Relaxed structures from a DFT study of a regular Si-O bond near the interface of SiO2 on the polar faces of Al0.25Ga0.75N

They can include metastable forms and reference structures, such as a clean host or a free molecule. Learned potentials proposed many of the starting structures, and made any amorphous part.

A reaction's end (Al20Ga59H8N75O73Si33), relaxed in HSE06:
268
Lattice="11.4786 0 0 -0.4415 11.4701 0 0.8757 -0.6175 24.9292" pbc="T T T"
N 8.515 7.18 0.516
N 2.334 8.838 0.471
N 4.663 11.076 0.599
N 9.444 4.159 0.695
N 3.334 5.72 0.733
N 0.197 6.442 0.73
N 5.446 7.951 0.706
N 6.272 4.898 0.754
N 1.926 0.422 0.9
N 10.418 1.135 0.941
N 7.27 1.913 0.876
N 1.079 3.396 0.865
N 10.792 9.566 0.865
N 7.823 10.344 0.879
N 4.179 2.695 0.955
Ga 10.333 7.715 1.245
Ga 4.129 9.318 1.233
Ga 3.792 0.853 1.329
Ga 8.067 5.403 1.26
Ga 1.961 7.036 1.281
Ga 7.251 8.528 1.322
Al 1.093 10.069 1.295
Ga 6.828 0.099 1.366
Ga 9.06 2.396 1.418
Ga 2.837 3.974 1.433
Ga 11.197 4.697 1.356
Al 5.061 6.183 1.384
Al 0.637 1.661 1.474
Ga 5.953 3.176 1.506
Al 9.533 10.862 1.456
N 8.102 5.452 3.245
N 10.34 7.729 3.222
N 4.172 9.241 3.235
N 1.167 9.99 3.212
N 6.837 0.101 3.315
N 3.795 0.863 3.3
N 0.691 1.654 3.335
N 11.235 4.697 3.298
N 5.073 6.229 3.285
N 2.038 7.025 3.262
N 7.223 8.494 3.269
N 9.514 10.805 3.325
N 9.042 2.412 3.359
N 5.977 3.21 3.415
N 2.876 4.004 3.366
Ga 2.017 0.336 3.88
Ga 10.393 1.134 3.942
Ga 9.46 4.215 3.934
Al 6.39 4.98 3.916
Al 3.327 5.76 3.906
Ga 0.234 6.491 3.876
Ga 8.582 7.226 3.891
Al 5.49 8.001 3.873
Al 2.454 8.77 3.89
Ga 10.851 9.508 3.872
Ga 7.73 10.287 3.915
Ga 4.643 11.031 3.934
Ga 7.281 1.883 3.976
Ga 4.193 2.663 3.952
Ga 1.1 3.446 3.954
N 2.029 0.35 5.824
N 6.418 4.97 5.807
N 3.316 5.771 5.803
N 0.282 6.465 5.844
N 8.618 7.248 5.839
N 5.506 8.039 5.787
N 2.5 8.754 5.818
N 10.866 9.523 5.819
N 10.413 1.126 5.876
N 7.287 1.848 5.909
N 4.208 2.658 5.889
N 1.086 3.457 5.884
N 9.532 4.221 5.879
N 7.72 10.324 5.867
N 4.693 11.019 5.902
Ga 2.878 3.974 6.445
Al 11.276 4.717 6.449
Al 2.02 7.001 6.423
Al 6.871 0.097 6.485
Ga 3.787 0.852 6.48
Ga 0.715 1.633 6.476
Ga 9.075 2.406 6.471
Ga 5.994 3.188 6.493
Ga 8.168 5.469 6.511
Ga 5.102 6.241 6.467
Ga 10.4 7.746 6.453
Ga 7.285 8.522 6.471
Al 4.236 9.267 6.461
Ga 1.152 10.044 6.456
Ga 9.524 10.794 6.453
N 11.291 4.703 8.329
N 2.042 6.995 8.331
N 6.899 0.115 8.383
N 3.784 0.893 8.434
N 0.781 1.596 8.419
N 9.091 2.39 8.394
N 2.935 3.945 8.372
N 5.175 6.223 8.44
N 10.396 7.767 8.392
N 7.282 8.497 8.425
N 4.301 9.245 8.399
N 1.186 10.106 8.416
N 9.551 10.786 8.388
N 5.985 3.215 8.45
N 8.137 5.443 8.462
Al 4.224 2.688 8.933
Ga 2.482 8.785 8.939
Ga 10.445 1.118 8.976
Ga 1.153 3.435 8.993
Ga 9.534 4.179 9.012
Ga 3.386 5.713 9.017
Ga 0.242 6.485 8.966
Al 5.589 7.961 9.036
Ga 7.783 10.289 9.028
Ga 4.703 11.095 9.003
Al 2.074 0.37 9.072
Ga 7.33 1.904 9.055
Al 6.423 4.944 9.124
Ga 8.639 7.236 9.08
Ga 10.891 9.538 9.05
N 4.198 2.722 10.763
N 10.479 1.149 10.879
N 1.135 3.411 10.913
N 9.559 4.119 10.918
N 0.305 6.535 10.901
N 2.547 8.752 10.927
N 2.112 0.385 11.021
N 7.378 1.893 11.026
N 3.328 5.77 10.983
N 8.659 7.222 11.013
N 5.551 7.989 10.967
N 10.944 9.558 10.989
N 7.845 10.288 10.964
N 4.711 11.046 11.015
N 6.405 4.917 11.093
Al 2.025 7.013 11.244
Al 4.279 9.274 11.218
Ga 3.914 0.999 11.545
Al 0.742 1.661 11.489
Al 9.164 2.382 11.548
Ga 11.316 4.711 11.537
Ga 9.618 10.847 11.495
Ga 5.92 3.062 11.561
Ga 2.881 3.937 11.608
Ga 8.256 5.398 11.632
Ga 7.352 8.505 11.634
Ga 6.972 0.094 11.658
Ga 10.442 7.767 11.721
Ga 1.22 10.044 11.68
Ga 5.077 6.211 11.798
O 5.035 1.877 13.011
H 2.948 3.888 13.129
O 0.583 1.595 13.198
O 9.423 2.113 13.232
O 11.34 5.152 13.29
H 10.429 7.894 13.25
O 7.129 -0.183 13.426
O 8.65 5.164 13.367
O 7.116 8.648 13.429
O 1.476 9.481 13.396
O 9.925 11.133 13.438
O 4.9 6.144 13.624
Si 10.644 1.301 13.868
H 9.389 10.611 14.072
Si 10.023 5.204 14.2
Si 7.031 9.989 14.308
Si 5.053 2.225 14.62
O 3.186 7.808 14.585
O 6.233 3.355 14.739
Si 2.411 9.236 14.669
O 3.535 10.419 14.67
Si 4.025 6.451 14.947
H 8.347 10.19 14.963
O 3.592 2.743 15.08
O 2.908 5.283 15.212
O 9.955 6.524 15.176
O 10.091 3.99 15.263
O 5.413 0.95 15.534
O 10.743 1.468 15.467
O 5.959 9.925 15.519
O 1.069 3.359 15.815
Si 2.62 3.808 15.822
O 7.596 5.533 15.832
Si 4.66 10.852 15.761
Si 6.958 4.037 16.028
Si 11.005 2.967 16.078
O 1.645 9.309 16.069
Si 8.784 6.579 16.271
O 4.883 6.599 16.363
O 8.394 8.149 16.521
O 7.983 2.979 16.68
O 10.656 9.578 16.66
O 5.766 4.256 17.102
Si 0.651 9.307 17.311
Si 9.198 9.314 17.317
O 4.143 10.587 17.262
O 2.982 3.802 17.377
O 8.294 10.648 17.494
O 10.441 2.958 17.608
Si 5.423 5.736 17.664
O 9.298 6.075 17.725
Si 8.863 2.88 18.041
O 0.749 7.868 18.066
O 1.064 10.492 18.359
O 6.769 6.22 18.483
O 6.543 -0.209 18.841
Si 8.125 -0.06 18.808
O 8.568 1.483 18.775
Si 2.989 4.571 18.773
O 4.264 5.579 18.78
O 9.604 8.896 18.831
Si 4.524 10.998 18.778
Si 8.265 5.687 18.912
O 8.385 4.07 19.047
O 1.662 5.478 18.965
O 4.226 0.932 19.099
Si 1.194 6.978 19.346
O 3.106 3.375 19.845
O 4.107 9.776 19.766
Si 1.367 -0.45 19.895
O 2.458 7.697 20.048
Si 3.359 1.813 20.147
O 8.28 10.703 20.147
O 1.904 1.059 20.154
Si 9.623 9.817 20.17
O 8.758 6.38 20.28
O 10.844 10.871 20.285
O 11.42 6.818 20.366
Si 3.026 9.046 20.726
O 1.781 10.071 20.884
Si 9.995 7.077 21.057
O 9.74 8.666 21.281
O 4.238 1.863 21.506
O 5.816 -0.225 22.066
O 3.564 8.653 22.212
Si 5.222 1.169 22.567
O 10.001 6.451 22.572
O 5.383 4.251 23.216
O 6.112 8.66 23.177
O 6.405 1.973 23.338
O 11.48 4.313 23.285
O 1.551 7.317 23.304
O 10.255 1.921 23.394
O 8.793 4.081 23.408
O 2.781 4.705 23.369
O 7.378 6.263 23.434
O 1.587 0.868 23.533
Ga 6.041 10.407 23.513
O 8.232 -0.557 23.592
O 4.663 6.647 23.575
O 8.697 8.336 23.648
Si 2.712 8.369 23.581
O 10.358 10.337 23.64
O 4.163 0.626 23.745
Ga 7.027 3.727 23.724
Ga 1.217 5.568 23.703
Si 8.927 6.752 23.727
O 2.034 9.856 23.741
Si 10.235 3.465 23.807
Ga 11.317 0.582 23.89
Si 4.228 5.097 23.862
Si 6.143 7.263 23.862
Si 8.887 9.865 24.041
Si 2.753 -0.062 24.074
H 8.12 1.26 24.782
H 1.981 2.758 24.771
H 11.617 9.047 24.775
H 5.155 2.104 24.87
